Relaxed structures from a DFT study of Re on Ge's site in Ge (Fd-3m); at the measured lattice

They can include metastable forms, forms that only their symmetry keeps from distorting, and reference structures, such as a clean host or a free molecule. Many lattices were held, and may come from another functional. Learned potentials proposed many of the starting structures, and made any amorphous part.

A supercell with the defect (215 Ge and 1 Re atoms, charge -1), relaxed in r2SCAN:
216
Lattice="-16.9712 0.0001 0 -0.0001 16.9732 0 0 0 -16.9735" pbc="T T T"
Ge -16.267 0.704 -16.267
Ge -10.605 0.709 -16.266
Ge -4.949 0.707 -16.265
Ge -13.437 3.537 -16.265
Ge -7.78 3.535 -16.266
Ge -2.12 3.54 -16.268
Ge -16.265 6.374 -16.26
Ge -10.608 6.366 -16.265
Ge -4.952 6.363 -16.27
Ge -13.442 9.192 -16.263
Ge -7.775 9.195 -16.269
Ge -2.082 9.234 -16.304
Ge -16.299 11.99 -16.303
Ge -10.611 12.02 -16.268
Ge -4.942 12.022 -16.262
Ge -7.778 14.85 -16.265
Ge -2.124 14.845 -16.264
Ge -13.431 14.856 -16.27
Ge -12.021 2.123 -14.853
Ge -6.363 2.123 -14.853
Ge -0.706 2.124 -14.854
Ge -14.853 4.955 -14.854
Ge -9.192 4.952 -14.854
Ge -3.534 4.954 -14.853
Ge -12.023 7.783 -14.855
Ge -6.361 7.78 -14.853
Ge -0.719 7.785 -14.854
Ge -14.854 10.617 -14.858
Ge -9.191 10.609 -14.855
Ge -3.532 10.597 -14.855
Ge -12.023 13.437 -14.853
Ge -6.36 13.435 -14.855
Ge -0.7 13.434 -14.857
Ge -14.85 16.264 -14.853
Ge -9.192 16.266 -14.853
Ge -3.532 16.265 -14.855
Ge -13.437 0.705 -13.438
Ge -7.778 0.707 -13.437
Ge -2.122 0.707 -13.438
Ge -16.265 3.537 -13.437
Ge -10.608 3.536 -13.437
Ge -4.949 3.537 -13.439
Ge -13.438 6.366 -13.438
Ge -7.778 6.365 -13.439
Ge -2.118 6.363 -13.434
Ge -16.262 9.191 -13.445
Ge -10.607 9.193 -13.438
Ge -4.952 9.198 -13.435
Ge -13.436 12.018 -13.434
Ge -7.778 12.022 -13.438
Ge -2.126 12.024 -13.445
Ge -10.609 14.85 -13.438
Ge -4.949 14.849 -13.438
Ge -16.269 14.852 -13.434
Ge -14.85 2.123 -12.024
Ge -9.192 2.123 -12.024
Ge -3.535 2.123 -12.024
Ge -0.708 4.95 -12.021
Ge -12.022 4.953 -12.025
Ge -6.363 4.952 -12.025
Ge -14.852 7.783 -12.026
Ge -9.192 7.78 -12.024
Ge -3.535 7.781 -12.026
Ge -12.018 10.609 -12.023
Ge -6.366 10.607 -12.022
Ge -0.706 10.611 -12.034
Ge -14.849 13.438 -12.025
Ge -9.191 13.437 -12.024
Ge -3.533 13.435 -12.026
Ge -12.021 16.266 -12.024
Ge -6.362 16.265 -12.025
Ge -0.707 16.269 -12.022
Ge -16.264 0.708 -10.606
Ge -10.608 0.707 -10.608
Ge -4.95 0.707 -10.608
Ge -13.436 3.536 -10.608
Ge -7.779 3.536 -10.608
Ge -2.122 3.535 -10.607
Ge -16.265 6.365 -10.608
Ge -10.608 6.365 -10.608
Ge -4.95 6.366 -10.609
Ge -13.437 9.193 -10.608
Ge -7.78 9.193 -10.607
Ge -2.12 9.196 -10.612
Ge -16.267 12.02 -10.61
Ge -10.607 12.023 -10.607
Ge -4.95 12.022 -10.609
Ge -13.437 14.85 -10.608
Ge -7.779 14.851 -10.608
Ge -2.123 14.85 -10.609
Ge -12.021 2.122 -9.194
Ge -6.363 2.123 -9.195
Ge -0.708 2.124 -9.196
Ge -14.85 4.952 -9.195
Ge -9.192 4.952 -9.195
Ge -3.535 4.952 -9.195
Ge -12.021 7.78 -9.194
Ge -6.363 7.78 -9.195
Ge -0.707 7.782 -9.195
Ge -14.85 10.609 -9.194
Ge -9.191 10.607 -9.196
Ge -3.534 10.609 -9.195
Ge -12.021 13.437 -9.194
Ge -6.363 13.437 -9.195
Ge -0.707 13.437 -9.195
Ge -14.85 16.266 -9.194
Ge -9.193 16.266 -9.194
Ge -3.535 16.266 -9.195
Ge -13.437 0.706 -7.778
Ge -7.779 0.706 -7.778
Ge -2.122 0.709 -7.782
Ge -16.264 3.534 -7.779
Ge -10.608 3.536 -7.778
Ge -4.95 3.536 -7.779
Ge -13.438 6.366 -7.777
Ge -7.779 6.365 -7.779
Ge -2.123 6.365 -7.779
Ge -16.267 9.195 -7.775
Ge -10.605 9.194 -7.781
Ge -4.95 9.193 -7.779
Ge -13.437 12.022 -7.778
Ge -7.781 12.023 -7.78
Ge -2.121 12.02 -7.776
Ge -16.265 14.85 -7.778
Ge -4.95 14.849 -7.778
Ge -10.609 14.851 -7.778
Ge -14.85 2.122 -6.365
Ge -9.192 2.122 -6.365
Ge -3.535 2.122 -6.365
Ge -12.022 4.952 -6.365
Ge -6.362 4.953 -6.364
Ge -0.707 4.95 -6.368
Ge -14.851 7.78 -6.362
Ge -9.193 7.78 -6.365
Ge -3.533 7.783 -6.363
Ge -12.017 10.608 -6.37
Ge -6.365 10.608 -6.368
Ge -0.706 10.61 -6.357
Ge -14.853 13.434 -6.362
Ge -9.193 13.437 -6.365
Ge -3.535 13.436 -6.363
Ge -12.023 16.265 -6.364
Ge -6.363 16.266 -6.365
Ge -0.708 16.27 -6.37
Ge -13.432 9.198 -4.954
Ge -4.953 12.017 -4.95
Ge -2.117 14.854 -4.955
Ge -16.265 0.705 -4.949
Ge -10.608 0.706 -4.949
Ge -4.949 0.705 -4.948
Ge -13.438 3.536 -4.949
Ge -7.779 3.536 -4.949
Ge -2.122 3.536 -4.949
Ge -16.27 6.363 -4.949
Ge -10.61 6.366 -4.948
Ge -4.949 6.366 -4.948
Ge -7.779 9.193 -4.949
Ge -2.124 9.191 -4.944
Ge -16.263 12.023 -4.942
Ge -10.609 12.022 -4.949
Ge -13.438 14.849 -4.948
Ge -7.779 14.85 -4.949
Ge -12.022 2.122 -3.536
Ge -6.362 2.123 -3.536
Ge -0.706 2.122 -3.536
Ge -14.85 4.953 -3.536
Ge -9.192 4.952 -3.536
Ge -3.532 4.954 -3.534
Ge -12.025 7.781 -3.535
Ge -6.361 7.783 -3.534
Ge -0.699 7.787 -3.531
Ge -14.851 10.598 -3.535
Ge -9.193 10.609 -3.536
Ge -3.53 10.616 -3.532
Ge -12.024 13.434 -3.534
Ge -6.362 13.437 -3.536
Ge -0.718 13.437 -3.535
Ge -14.853 16.263 -3.534
Ge -9.193 16.266 -3.536
Ge -3.534 16.263 -3.536
Ge -13.437 0.705 -2.121
Ge -7.78 0.707 -2.122
Ge -2.12 0.703 -2.119
Ge -16.268 3.538 -2.118
Ge -10.607 3.534 -2.122
Ge -4.949 3.536 -2.121
Ge -13.437 6.363 -2.116
Ge -7.778 6.365 -2.121
Ge -2.126 6.373 -2.121
Ge -16.3 9.234 -2.085
Ge -10.611 9.195 -2.119
Ge -4.942 9.189 -2.123
Ge -13.445 12.024 -2.123
Ge -7.776 12.019 -2.119
Ge -2.084 11.989 -2.086
Ge -16.262 14.843 -2.124
Ge -10.608 14.85 -2.121
Ge -4.952 14.85 -2.117
Ge -14.85 2.123 -0.708
Ge -9.191 2.124 -0.707
Ge -3.533 2.123 -0.708
Ge -6.365 4.949 -0.707
Ge -12.019 4.951 -0.707
Ge -0.706 4.962 -0.708
Ge -14.854 7.787 -0.714
Ge -9.192 7.782 -0.708
Ge -3.531 7.785 -0.695
Ge -12.03 10.61 -0.709
Ge -6.353 10.609 -0.709
Re -0.704 10.614 -0.709
Ge -14.85 13.437 -0.696
Ge -9.192 13.436 -0.708
Ge -3.529 13.433 -0.714
Ge -12.016 16.271 -0.707
Ge -6.364 16.269 -0.707
Ge -0.705 16.258 -0.709
